Relaxed structures from a DFT study of Ru on Zn's site in ZnO (P63mc)

They can include metastable forms and reference structures, such as a clean host or a free molecule. Learned potentials proposed many of the starting structures, and made any amorphous part.

A periodic cell (O150RuZn149, net moment 4 μB), relaxed in DD-r2SCAN (23.1% exact exchange):
300
Lattice="16.1289 0 0 -8.0644 13.968 0 0 0 15.5288" pbc="T T T"
O 3.316 1.916 1.924
O -0.169 2.01 1.909
O -6.41 12.817 1.91
O 6.465 1.86 1.964
O 9.669 1.864 1.964
O 12.864 1.872 1.962
O -1.645 4.699 1.962
O 1.615 4.671 1.967
O 4.843 4.669 1.964
O 8.059 4.653 1.965
O 11.28 4.657 1.965
O -3.231 7.447 1.962
O 6.449 7.442 1.964
O 9.673 7.44 1.965
O 0.003 7.457 1.968
O 3.23 7.459 1.967
O -4.818 10.195 1.962
O -1.605 10.243 1.968
O 1.619 10.247 1.966
O 4.843 10.249 1.967
O 8.052 10.205 1.962
O -3.213 13.032 1.967
O 0.01 13.036 1.966
O 3.232 13.038 1.967
O 6.467 13.046 1.968
Ru 1.47 0.848 2.466
Zn 4.851 0.931 2.589
Zn 8.065 0.929 2.586
Zn 11.269 0.931 2.588
Zn 14.461 0.941 2.589
Zn 3.231 3.737 2.589
Zn 6.445 3.721 2.579
Zn 9.671 3.725 2.582
Zn 12.895 3.733 2.58
Zn -0.026 3.818 2.605
Zn -1.617 6.545 2.59
Zn 1.62 6.533 2.586
Zn 4.837 6.521 2.586
Zn 8.061 6.513 2.582
Zn 11.287 6.517 2.582
Zn -3.205 9.296 2.591
Zn 0.009 9.318 2.585
Zn 3.23 9.319 2.584
Zn 6.44 9.295 2.588
Zn 9.68 9.302 2.58
Zn -4.771 12.038 2.605
Zn -1.598 12.105 2.585
Zn 1.621 12.107 2.584
Zn 4.845 12.11 2.582
Zn 8.044 12.053 2.59
O 4.84 0.929 4.559
O 8.064 0.93 4.558
O 11.287 0.932 4.558
O 14.509 0.937 4.556
O -0.005 3.736 4.568
O 3.224 3.728 4.559
O 6.449 3.724 4.553
O 9.675 3.724 4.554
O 12.902 3.728 4.554
O -1.612 6.525 4.561
O 1.614 6.521 4.557
O 4.837 6.52 4.558
O 8.062 6.517 4.554
O 11.29 6.519 4.554
O -3.22 9.31 4.561
O 0.004 9.315 4.556
O 3.229 9.316 4.555
O 6.45 9.309 4.558
O 9.679 9.31 4.554
O -4.832 12.096 4.568
O -1.61 12.106 4.557
O 1.617 12.107 4.555
O 4.846 12.11 4.553
O 8.066 12.097 4.556
O 1.604 0.926 4.676
Zn -0.015 1.873 5.196
Zn 3.228 1.864 5.176
Zn 6.451 1.863 5.173
Zn 9.674 1.864 5.174
Zn 12.895 1.868 5.176
Zn -1.622 4.664 5.181
Zn 1.616 4.659 5.18
Zn 4.838 4.656 5.173
Zn 8.061 4.654 5.169
Zn 11.286 4.656 5.17
Zn -3.228 7.448 5.178
Zn 6.451 7.447 5.174
Zn 9.675 7.446 5.17
Zn 0.003 7.453 5.175
Zn 3.227 7.453 5.173
Zn -4.837 10.232 5.182
Zn -1.609 10.244 5.175
Zn 1.616 10.246 5.174
Zn 4.841 10.247 5.172
Zn 8.065 10.234 5.177
Zn -6.45 13.018 5.197
Zn -3.222 13.038 5.18
Zn 0.003 13.037 5.173
Zn 3.23 13.037 5.172
Zn 6.459 13.042 5.174
O 6.453 1.862 7.144
O 9.676 1.863 7.144
O 12.9 1.863 7.146
O -1.617 4.66 7.15
O 4.838 4.658 7.144
O 8.063 4.656 7.14
O 11.288 4.656 7.141
O -3.228 7.449 7.147
O 6.451 7.449 7.144
O 9.676 7.448 7.141
O 0 7.452 7.145
O 3.226 7.453 7.143
O -1.611 10.243 7.145
O 1.615 10.245 7.144
O 4.839 10.245 7.143
O 8.063 10.24 7.146
O 0.003 13.036 7.143
O 3.227 13.037 7.143
O 6.453 13.038 7.145
O -0.011 1.87 7.167
O 3.232 1.867 7.158
O 1.612 4.659 7.151
O -4.837 10.239 7.15
O -6.451 13.024 7.168
O -3.224 13.035 7.151
Zn 1.613 0.932 7.748
Zn 4.84 0.932 7.764
Zn 8.064 0.931 7.76
Zn 11.287 0.931 7.76
Zn 14.51 0.931 7.77
Zn -0.002 3.732 7.77
Zn 3.227 3.726 7.764
Zn 6.451 3.725 7.758
Zn 9.675 3.726 7.759
Zn 12.899 3.726 7.761
Zn -1.612 6.523 7.762
Zn 1.614 6.523 7.76
Zn 4.838 6.519 7.76
Zn 8.064 6.517 7.759
Zn 11.288 6.518 7.76
Zn -3.222 9.311 7.762
Zn 0.003 9.314 7.762
Zn 3.227 9.314 7.761
Zn 6.449 9.31 7.761
Zn 9.676 9.308 7.761
Zn -4.834 12.101 7.77
Zn -1.609 12.105 7.76
Zn 1.615 12.107 7.761
Zn 4.839 12.107 7.759
Zn 8.061 12.101 7.77
O 1.61 0.93 9.729
O 4.839 0.932 9.736
O 8.064 0.93 9.73
O 11.287 0.931 9.731
O 14.512 0.932 9.74
O -0.002 3.728 9.74
O 3.226 3.725 9.736
O 6.452 3.725 9.728
O 9.675 3.725 9.73
O 12.899 3.727 9.73
O -1.613 6.522 9.732
O 1.613 6.524 9.73
O 4.837 6.519 9.73
O 8.063 6.517 9.73
O 11.289 6.518 9.73
O -3.223 9.311 9.732
O 0.002 9.314 9.732
O 3.226 9.314 9.732
O 6.449 9.311 9.731
O 9.676 9.308 9.73
O -4.838 12.103 9.74
O -1.609 12.104 9.73
O 1.614 12.106 9.732
O 4.837 12.105 9.729
O 8.062 12.103 9.74
Zn 0.001 1.862 10.347
Zn 3.222 1.861 10.346
Zn 6.452 1.864 10.345
Zn 9.675 1.863 10.347
Zn 12.897 1.865 10.347
Zn -1.619 4.66 10.345
Zn 1.614 4.662 10.343
Zn 4.84 4.657 10.345
Zn 8.063 4.656 10.348
Zn 11.286 4.657 10.348
Zn -3.227 7.449 10.347
Zn 6.451 7.448 10.347
Zn 9.676 7.447 10.349
Zn 0 7.452 10.349
Zn 3.226 7.452 10.349
Zn -4.839 10.237 10.345
Zn -1.611 10.243 10.349
Zn 1.614 10.244 10.349
Zn 4.839 10.244 10.349
Zn 8.064 10.238 10.347
Zn -6.452 13.039 10.347
Zn -3.221 13.036 10.343
Zn 0.002 13.037 10.349
Zn 3.226 13.037 10.349
Zn 6.448 13.035 10.346
O -0.001 1.864 12.325
O 3.22 1.86 12.322
O 6.452 1.864 12.315
O 9.674 1.863 12.317
O 12.896 1.866 12.317
O -1.621 4.661 12.314
O 1.614 4.664 12.311
O 4.84 4.656 12.315
O 8.062 4.655 12.318
O 11.286 4.656 12.318
O -3.228 7.449 12.317
O 6.45 7.447 12.317
O 9.675 7.447 12.319
O 0 7.452 12.319
O 3.226 7.452 12.319
O -4.839 10.235 12.314
O -1.611 10.243 12.319
O 1.614 10.244 12.32
O 4.839 10.244 12.319
O 8.064 10.236 12.317
O -6.452 13.036 12.325
O -3.219 13.034 12.312
O 0.002 13.037 12.319
O 3.226 13.037 12.319
O 6.447 13.035 12.316
Zn 1.61 0.93 12.942
Zn 4.841 0.928 12.924
Zn 8.062 0.932 12.935
Zn 11.285 0.932 12.934
Zn 14.507 0.93 12.921
Zn -0.002 3.737 12.915
Zn 3.224 3.729 12.923
Zn 6.449 3.724 12.936
Zn 9.674 3.725 12.935
Zn 12.899 3.728 12.935
Zn -1.613 6.522 12.934
Zn 1.613 6.523 12.937
Zn 4.837 6.517 12.935
Zn 8.062 6.516 12.935
Zn 11.289 6.518 12.935
Zn -3.223 9.31 12.934
Zn 0.001 9.313 12.937
Zn 3.227 9.313 12.937
Zn 6.449 9.308 12.934
Zn 9.678 9.308 12.936
Zn -4.829 12.098 12.916
Zn -1.61 12.105 12.938
Zn 1.614 12.107 12.937
Zn 4.836 12.105 12.939
Zn 8.058 12.099 12.921
O 1.598 0.923 14.93
O 4.843 0.922 14.891
O 8.062 0.93 14.904
O 11.283 0.931 14.904
O 14.498 0.927 14.892
O 3.219 3.734 14.891
O 6.446 3.722 14.907
O 9.673 3.725 14.906
O 12.901 3.728 14.906
O -0.004 3.752 14.884
O -1.612 6.527 14.903
O 1.614 6.526 14.908
O 4.836 6.517 14.904
O 8.062 6.516 14.906
O 11.289 6.518 14.906
O -3.219 9.309 14.903
O 0.004 9.315 14.908
O 3.228 9.315 14.907
O 6.447 9.306 14.904
O 9.678 9.309 14.906
O -4.818 12.09 14.885
O -1.607 12.104 14.908
O 1.616 12.107 14.907
O 4.839 12.107 14.911
O 8.052 12.092 14.892
Zn -0.034 1.891 15.47
Zn 3.239 1.871 15.501
Zn 6.447 1.859 15.524
Zn 9.671 1.863 15.522
Zn 12.892 1.866 15.521
Zn -1.619 4.667 15.522
Zn 1.613 4.662 15.522
Zn 4.833 4.655 15.524
Zn 8.059 4.653 15.524
Zn 11.286 4.656 15.524
Zn -3.228 7.449 15.521
Zn 6.449 7.445 15.522
Zn 9.675 7.446 15.524
Zn 0 7.453 15.524
Zn 3.228 7.453 15.523
Zn -4.833 10.234 15.522
Zn -1.611 10.242 15.524
Zn 1.615 10.245 15.523
Zn 4.841 10.243 15.524
Zn 8.061 10.232 15.521
Zn -6.444 12.994 15.471
Zn -3.221 13.034 15.522
Zn 0.003 13.038 15.523
Zn 3.227 13.039 15.524
Zn 6.454 13.039 15.519

A periodic cell (O150RuZn149, charge +2), relaxed in r2SCAN:
300
Lattice="16.1778 0 0 -8.0889 14.0103 0 0 0 15.6339" pbc="T T T"
Zn 6.489 1.88 0.002
Zn 12.921 1.88 0.002
Zn -1.624 4.683 0.001
Zn 1.616 4.687 0.01
Zn 4.856 4.683 0.001
Zn 9.705 7.45 0.002
Zn -3.228 7.462 0.001
Zn 6.461 7.462 0.001
Zn -1.605 10.266 0.01
Zn 4.838 10.266 0.01
Zn 0.012 13.074 0.001
Zn 3.221 13.074 0.001
Zn -0.084 1.932 0.076
Zn 3.317 1.932 0.075
Zn -4.841 10.171 0.075
Zn 8.073 10.171 0.075
Zn -3.14 13.116 0.075
Zn 6.373 13.116 0.075
O -6.472 13.076 1.773
O -0.004 1.864 2.016
O 3.237 1.864 2.016
O 6.467 1.866 1.974
O 9.705 1.867 1.969
O 12.944 1.866 1.974
O -1.615 4.667 1.974
O 1.616 4.667 1.98
O 4.847 4.667 1.974
O 8.086 4.671 1.969
O 11.325 4.671 1.969
O -3.238 7.478 1.974
O -0.002 7.472 1.973
O 3.235 7.472 1.973
O 6.471 7.478 1.974
O 9.705 7.476 1.974
O -4.859 10.274 2.016
O -1.622 10.276 1.98
O 1.616 10.275 1.973
O 4.855 10.276 1.98
O 8.092 10.274 2.016
O -3.239 13.081 2.016
O -0.007 13.074 1.974
O 3.24 13.074 1.974
O 6.472 13.081 2.016
Zn 1.616 0.904 2.59
Zn 4.87 0.945 2.649
Zn 8.092 0.934 2.606
Zn 11.319 0.935 2.606
Zn 14.541 0.945 2.649
Zn 6.472 3.74 2.606
Zn 9.705 3.736 2.599
Zn 12.939 3.74 2.606
Zn 0 3.752 2.632
Zn 3.233 3.752 2.632
Zn -1.619 6.539 2.606
Zn 1.616 6.543 2.607
Zn 4.851 6.539 2.606
Zn 8.086 6.535 2.606
Zn 11.325 6.535 2.606
Zn -3.222 9.333 2.632
Zn 0.003 9.338 2.607
Zn 3.23 9.338 2.607
Zn 6.455 9.333 2.632
Zn 9.705 9.319 2.649
Zn -1.606 12.133 2.632
Zn 1.616 12.142 2.606
Zn 4.839 12.133 2.632
Zn -4.881 12.157 2.59
Zn 8.113 12.157 2.59
O 1.616 0.908 4.57
O 4.853 0.935 4.611
O 8.087 0.934 4.58
O 11.324 0.934 4.58
O 14.558 0.935 4.611
O 0.001 3.736 4.599
O 3.232 3.736 4.599
O 6.469 3.736 4.58
O 9.705 3.736 4.575
O 12.942 3.736 4.58
O -1.62 6.538 4.58
O 1.616 6.539 4.581
O 4.853 6.538 4.58
O 8.088 6.539 4.58
O 11.323 6.539 4.58
O -3.236 9.343 4.599
O -0.001 9.34 4.581
O 3.234 9.34 4.581
O 6.469 9.343 4.599
O 9.705 9.339 4.611
O -1.621 12.14 4.599
O 1.616 12.143 4.58
O 4.854 12.14 4.599
O -4.877 12.155 4.57
O 8.11 12.155 4.57
Zn 0.005 1.869 5.21
Zn 3.228 1.869 5.209
Zn 6.481 1.874 5.22
Zn 9.705 1.87 5.207
Zn 12.93 1.874 5.22
Zn -1.624 4.673 5.214
Zn 1.616 4.68 5.223
Zn 4.857 4.673 5.214
Zn 8.089 4.669 5.207
Zn 11.321 4.669 5.207
Zn -3.237 7.466 5.214
Zn -0.002 7.472 5.209
Zn 3.235 7.472 5.209
Zn 6.47 7.466 5.214
Zn 9.705 7.46 5.22
Zn -4.851 10.279 5.209
Zn -1.611 10.269 5.222
Zn 1.616 10.275 5.209
Zn 4.844 10.269 5.223
Zn 8.084 10.279 5.209
Zn -3.24 13.071 5.209
Zn 0.003 13.08 5.214
Zn 3.229 13.08 5.214
Zn 6.472 13.071 5.209
Zn -6.472 13.076 5.27
O -0.003 1.871 7.194
O 3.236 1.871 7.194
O 6.474 1.87 7.195
O 9.705 1.87 7.184
O 12.937 1.871 7.195
O -1.623 4.671 7.19
O 1.616 4.671 7.198
O 4.856 4.671 7.19
O 8.089 4.67 7.184
O 11.322 4.67 7.184
O -3.238 7.468 7.19
O -0.002 7.472 7.186
O 3.235 7.472 7.186
O 6.471 7.468 7.19
O 9.705 7.468 7.195
O -4.853 10.271 7.194
O -1.618 10.274 7.197
O 1.616 10.275 7.186
O 4.851 10.274 7.198
O 8.086 10.271 7.194
O -3.233 13.076 7.194
O 0.001 13.08 7.19
O 3.232 13.08 7.19
O 6.466 13.076 7.194
O -6.472 13.076 7.274
Zn 4.862 0.94 7.809
Zn 8.094 0.936 7.816
Zn 11.317 0.936 7.816
Zn 14.549 0.94 7.809
Zn 1.616 0.981 7.806
Zn -0.007 3.75 7.814
Zn 3.24 3.75 7.814
Zn 6.475 3.74 7.816
Zn 9.705 3.736 7.811
Zn 12.936 3.74 7.816
Zn -1.617 6.54 7.813
Zn 1.616 6.544 7.814
Zn 4.85 6.54 7.813
Zn 8.086 6.532 7.816
Zn 11.324 6.532 7.816
Zn -3.228 9.329 7.814
Zn 0.004 9.337 7.814
Zn 3.229 9.337 7.814
Zn 6.461 9.329 7.814
Zn 9.705 9.329 7.809
Zn -4.814 12.119 7.806
Zn -1.605 12.14 7.813
Zn 1.617 12.14 7.813
Zn 4.838 12.14 7.814
Zn 8.047 12.119 7.806
O 4.853 0.935 9.795
O 8.088 0.933 9.796
O 11.323 0.933 9.795
O 14.558 0.935 9.795
O 1.616 0.951 9.836
O -0.001 3.741 9.796
O 3.234 3.741 9.796
O 6.469 3.737 9.795
O 9.705 3.736 9.79
O 12.941 3.737 9.796
O -1.616 6.54 9.792
O 1.616 6.54 9.793
O 4.849 6.54 9.792
O 8.087 6.538 9.796
O 11.324 6.538 9.795
O -3.232 9.338 9.796
O 0 9.339 9.793
O 3.233 9.339 9.793
O 6.465 9.338 9.796
O 9.705 9.34 9.795
O -4.84 12.134 9.836
O -1.615 12.14 9.796
O 1.616 12.139 9.792
O 4.848 12.14 9.796
O 8.073 12.134 9.836
Zn -6.472 13.076 10.063
Zn -0.032 1.893 10.42
Zn 3.265 1.893 10.42
Zn 6.481 1.874 10.417
Zn 9.705 1.872 10.416
Zn 12.93 1.875 10.417
Zn -1.625 4.677 10.415
Zn 1.616 4.68 10.417
Zn 4.858 4.677 10.415
Zn 8.09 4.669 10.416
Zn 11.32 4.669 10.416
Zn -3.233 7.464 10.415
Zn 0 7.473 10.416
Zn 3.233 7.473 10.416
Zn 6.466 7.464 10.415
Zn 9.705 7.46 10.417
Zn -4.849 10.235 10.42
Zn 8.081 10.235 10.42
Zn -1.611 10.269 10.417
Zn 1.616 10.272 10.416
Zn 4.844 10.269 10.416
Zn -3.2 13.091 10.42
Zn 0.008 13.078 10.415
Zn 3.225 13.078 10.415
Zn 6.433 13.091 10.42
O -0.012 1.872 12.409
O 3.245 1.872 12.409
O 6.47 1.868 12.4
O 9.705 1.87 12.397
O 12.941 1.868 12.4
O -1.622 4.671 12.397
O 1.616 4.667 12.4
O 4.855 4.671 12.397
O 8.089 4.669 12.397
O 11.322 4.669 12.397
O -3.238 7.469 12.397
O -0.002 7.472 12.396
O 3.235 7.472 12.396
O 6.471 7.469 12.397
O 9.705 7.473 12.4
O -4.857 10.263 12.409
O -1.622 10.276 12.4
O 1.616 10.275 12.396
O 4.855 10.276 12.4
O 8.09 10.263 12.409
O -3.228 13.084 12.409
O 0.001 13.079 12.397
O 3.232 13.079 12.397
O 6.461 13.084 12.409
Zn 4.87 0.945 13.035
Zn 8.094 0.937 13.021
Zn 11.317 0.937 13.021
Zn 14.541 0.945 13.035
Zn 1.616 1.025 12.981
Zn 6.475 3.74 13.021
Zn 9.705 3.736 13.023
Zn 12.935 3.74 13.021
Zn -0.008 3.761 13.023
Zn 3.241 3.761 13.023
Zn -1.617 6.54 13.019
Zn 1.616 6.544 13.02
Zn 4.85 6.54 13.019
Zn 8.087 6.532 13.021
Zn 11.324 6.532 13.021
Zn -3.219 9.322 13.023
Zn 0.003 9.338 13.02
Zn 3.229 9.338 13.02
Zn 6.452 9.322 13.023
Zn 9.705 9.32 13.035
Zn -4.776 12.097 12.981
Zn -1.594 12.136 13.023
Zn 1.616 12.14 13.019
Zn 4.827 12.136 13.023
Zn 8.009 12.097 12.981
O -6.472 13.076 13.157
O 4.838 0.926 15.018
O 8.084 0.928 15.001
O 11.327 0.928 15.001
O 14.573 0.926 15.018
O 0.007 3.73 15.005
O 3.226 3.73 15.005
O 6.462 3.736 15.001
O 9.705 3.736 15.001
O 12.948 3.736 15.001
O -1.615 6.541 14.999
O 1.616 6.537 14.999
O 4.848 6.541 14.999
O 8.084 6.545 15.001
O 11.327 6.545 15.001
O -0.002 9.341 14.999
O 3.235 9.341 14.999
O -3.238 9.35 15.005
O 6.471 9.35 15.005
O 9.705 9.357 15.018
O -1.629 12.139 15.005
O 1.616 12.137 14.998
O 4.861 12.139 15.005
O 1.616 0.944 15.092
O -4.846 12.138 15.092
O 8.079 12.138 15.092
Ru -6.472 13.076 15.303
Zn 9.705 1.868 15.628
Zn 8.088 4.67 15.628
Zn 11.323 4.67 15.628
Zn 0.003 7.475 15.632
Zn 3.23 7.475 15.632
Zn 1.616 10.269 15.632

A periodic cell (O150RuZn149, charge +1, net moment 5 μB), relaxed in r2SCAN:
300
Lattice="16.1778 0 0 -8.0889 14.0103 0 0 0 15.6339" pbc="T T T"
Zn -0.045 1.919 0.012
Zn 3.28 1.919 0.012
Zn -1.627 4.682 -0.001
Zn 1.617 4.684 0
Zn 4.861 4.682 -0.001
Zn -3.23 7.459 -0.001
Zn 6.465 7.459 -0.001
Zn -4.832 10.21 0.012
Zn 8.067 10.21 0.012
Zn -1.607 10.267 0
Zn 4.841 10.267 0
Ru -6.472 13.076 0.005
Zn -3.17 13.09 0.012
Zn 0.014 13.078 -0.001
Zn 3.22 13.078 -0.001
Zn 6.404 13.09 0.012
O 0.004 1.863 1.979
O 3.23 1.863 1.979
O 6.465 1.865 1.974
O 9.706 1.868 1.973
O 12.947 1.865 1.974
O -1.619 4.668 1.975
O 1.617 4.666 1.977
O 4.853 4.668 1.975
O 8.088 4.67 1.973
O 11.324 4.67 1.973
O -3.238 7.473 1.975
O -0.002 7.472 1.974
O 3.236 7.472 1.974
O 6.472 7.473 1.975
O 9.706 7.478 1.974
O -4.857 10.281 1.979
O -1.623 10.277 1.977
O 1.617 10.275 1.974
O 4.857 10.277 1.977
O 8.091 10.281 1.979
O -3.243 13.075 1.979
O -0.002 13.078 1.975
O 3.236 13.078 1.975
O 6.478 13.075 1.979
O -6.472 13.076 2.064
Zn 4.858 0.937 2.62
Zn 8.09 0.936 2.604
Zn 11.322 0.936 2.604
Zn 14.554 0.937 2.62
Zn -0.004 3.746 2.613
Zn 3.238 3.746 2.613
Zn 6.473 3.736 2.604
Zn 9.706 3.736 2.603
Zn 12.939 3.736 2.604
Zn -1.618 6.538 2.605
Zn 1.617 6.54 2.603
Zn 4.852 6.538 2.605
Zn 8.089 6.536 2.604
Zn 11.322 6.536 2.604
Zn -3.23 9.333 2.613
Zn 0.001 9.339 2.603
Zn 3.234 9.339 2.603
Zn 6.464 9.333 2.613
Zn 9.706 9.334 2.62
Zn -1.609 12.14 2.613
Zn 1.617 12.142 2.605
Zn 4.843 12.14 2.613
Zn 1.617 0.988 2.667
Zn -4.807 12.115 2.667
Zn 8.042 12.115 2.667
O 1.617 0.935 4.617
O 4.849 0.932 4.592
O 8.087 0.934 4.58
O 11.325 0.934 4.58
O 14.563 0.932 4.592
O 0 3.732 4.586
O 3.235 3.732 4.586
O 6.47 3.735 4.58
O 9.706 3.736 4.579
O 12.942 3.735 4.58
O -1.619 6.538 4.58
O 1.617 6.537 4.579
O 4.853 6.538 4.58
O 8.089 6.539 4.58
O 11.323 6.539 4.58
O -3.24 9.343 4.586
O -0.002 9.341 4.579
O 3.236 9.341 4.579
O 6.474 9.343 4.586
O 9.706 9.345 4.592
O -4.853 12.142 4.617
O -1.623 12.144 4.586
O 1.617 12.143 4.58
O 4.857 12.144 4.586
O 8.088 12.142 4.617
Zn -0.009 1.874 5.237
Zn 3.243 1.874 5.237
Zn 6.474 1.87 5.212
Zn 9.706 1.869 5.208
Zn 12.938 1.87 5.212
Zn -1.621 4.672 5.211
Zn 1.617 4.672 5.213
Zn 4.855 4.672 5.211
Zn 8.089 4.67 5.208
Zn 11.323 4.67 5.208
Zn -3.236 7.47 5.21
Zn 0 7.473 5.207
Zn 3.234 7.473 5.207
Zn 6.47 7.47 5.211
Zn 9.706 7.468 5.212
Zn -4.853 10.264 5.237
Zn -1.617 10.273 5.213
Zn 1.617 10.274 5.207
Zn 4.851 10.273 5.213
Zn 8.087 10.264 5.237
Zn -6.472 13.076 5.248
Zn -3.227 13.08 5.237
Zn 0.002 13.077 5.211
Zn 3.233 13.077 5.211
Zn 6.461 13.08 5.237
O 0 1.868 7.209
O 3.234 1.868 7.209
O 6.471 1.868 7.188
O 9.706 1.868 7.184
O 12.941 1.868 7.188
O -1.619 4.67 7.187
O 1.617 4.67 7.188
O 4.853 4.67 7.187
O 8.088 4.67 7.184
O 11.324 4.67 7.184
O -3.237 7.472 7.187
O -0.001 7.472 7.184
O 3.235 7.472 7.184
O 6.471 7.472 7.187
O 9.706 7.472 7.188
O -4.854 10.275 7.209
O -1.618 10.274 7.188
O 1.617 10.275 7.184
O 4.852 10.274 7.188
O 8.088 10.275 7.209
O -6.472 13.076 7.221
O -3.237 13.076 7.209
O -0.001 13.077 7.187
O 3.235 13.077 7.187
O 6.471 13.076 7.209
Zn 1.617 0.937 7.839
Zn 4.859 0.938 7.825
Zn 8.09 0.935 7.814
Zn 11.322 0.935 7.814
Zn 14.553 0.938 7.825
Zn -0.002 3.744 7.819
Zn 3.236 3.744 7.819
Zn 6.472 3.738 7.814
Zn 9.706 3.736 7.812
Zn 12.94 3.738 7.814
Zn -1.618 6.539 7.812
Zn 1.617 6.541 7.812
Zn 4.852 6.539 7.812
Zn 8.088 6.536 7.814
Zn 11.324 6.536 7.814
Zn -3.23 9.336 7.819
Zn 0.002 9.339 7.812
Zn 3.233 9.339 7.812
Zn 6.464 9.336 7.819
Zn 9.706 9.333 7.825
Zn -4.851 12.141 7.839
Zn -1.611 12.139 7.819
Zn 1.617 12.141 7.812
Zn 4.846 12.139 7.819
Zn 8.085 12.141 7.839
O 1.617 0.935 9.824
O 4.858 0.937 9.802
O 8.089 0.934 9.792
O 11.323 0.934 9.792
O 14.554 0.937 9.802
O -0.001 3.742 9.797
O 3.235 3.742 9.797
O 6.471 3.737 9.792
O 9.706 3.736 9.79
O 12.941 3.737 9.792
O -1.617 6.539 9.789
O 1.617 6.54 9.79
O 4.852 6.539 9.789
O 8.088 6.537 9.792
O 11.324 6.537 9.792
O -3.232 9.337 9.797
O 0.001 9.339 9.79
O 3.233 9.339 9.789
O 6.466 9.337 9.797
O 9.706 9.335 9.802
O -4.853 12.142 9.824
O -1.614 12.14 9.797
O 1.617 12.141 9.789
O 4.848 12.14 9.797
O 8.088 12.142 9.824
Zn -0.011 1.879 10.415
Zn 3.246 1.879 10.415
Zn 6.479 1.873 10.421
Zn 9.706 1.87 10.417
Zn 12.933 1.873 10.421
Zn -1.623 4.674 10.417
Zn 1.617 4.677 10.418
Zn 4.857 4.674 10.417
Zn 8.09 4.669 10.417
Zn 11.322 4.669 10.417
Zn -3.235 7.467 10.417
Zn 0 7.473 10.415
Zn 3.234 7.473 10.415
Zn 6.469 7.467 10.417
Zn 9.706 7.462 10.421
Zn -4.85 10.26 10.415
Zn -1.613 10.271 10.418
Zn 1.617 10.274 10.415
Zn 4.847 10.271 10.418
Zn 8.084 10.26 10.415
Zn -6.472 13.076 10.432
Zn -3.222 13.08 10.415
Zn 0.005 13.078 10.417
Zn 3.229 13.078 10.417
Zn 6.456 13.08 10.415
O -0.012 1.877 12.402
O 3.246 1.877 12.402
O 6.475 1.871 12.401
O 9.706 1.87 12.396
O 12.937 1.871 12.401
O -1.623 4.672 12.396
O 1.617 4.672 12.398
O 4.857 4.672 12.396
O 8.09 4.669 12.396
O 11.322 4.669 12.396
O -3.237 7.467 12.396
O -0.001 7.472 12.394
O 3.235 7.472 12.394
O 6.471 7.467 12.396
O 9.706 7.467 12.401
O -4.852 10.26 12.402
O -1.617 10.273 12.398
O 1.617 10.274 12.394
O 4.851 10.273 12.398
O 8.087 10.26 12.402
O -6.472 13.076 12.442
O -3.223 13.082 12.402
O 0.003 13.079 12.396
O 3.231 13.079 12.396
O 6.457 13.082 12.402
Zn 4.864 0.941 13.021
Zn 8.093 0.935 13.023
Zn 11.319 0.935 13.023
Zn 14.548 0.941 13.021
Zn 1.617 0.968 12.961
Zn 6.474 3.74 13.023
Zn 9.706 3.736 13.022
Zn 12.938 3.74 13.023
Zn -0.005 3.752 13.019
Zn 3.239 3.752 13.019
Zn -1.616 6.54 13.02
Zn 1.617 6.543 13.022
Zn 4.85 6.539 13.02
Zn 8.086 6.534 13.023
Zn 11.326 6.533 13.023
Zn -3.224 9.329 13.019
Zn 0.003 9.338 13.022
Zn 3.231 9.338 13.022
Zn 6.459 9.329 13.019
Zn 9.706 9.327 13.021
Zn -4.825 12.125 12.961
Zn -1.603 12.138 13.019
Zn 1.617 12.14 13.02
Zn 4.837 12.138 13.019
Zn 8.059 12.125 12.961
O 4.848 0.931 15.007
O 8.088 0.933 15.003
O 11.324 0.933 15.003
O 14.564 0.931 15.007
O 1.617 1.015 14.981
O 6.469 3.736 15.003
O 9.706 3.736 15.001
O 12.943 3.736 15.003
O -0.003 3.754 15.001
O 3.237 3.754 15.001
O -1.615 6.54 14.999
O 1.617 6.542 15
O 4.849 6.54 14.999
O 8.087 6.539 15.003
O 11.325 6.539 15.003
O -3.222 9.329 15.001
O 0.003 9.338 15
O 3.232 9.338 15
O 6.456 9.329 15.001
O 9.706 9.346 15.007
O -4.784 12.102 14.981
O -1.602 12.135 15.001
O 1.617 12.138 14.999
O 4.836 12.135 15.001
O 8.018 12.102 14.981
Zn 6.481 1.874 15.632
Zn 9.706 1.87 15.629
Zn 12.931 1.874 15.632
Zn 8.09 4.669 15.629
Zn 11.322 4.669 15.629
Zn 0.001 7.473 15.631
Zn 3.233 7.473 15.631
Zn 9.706 7.46 15.632
Zn 1.617 10.272 15.631
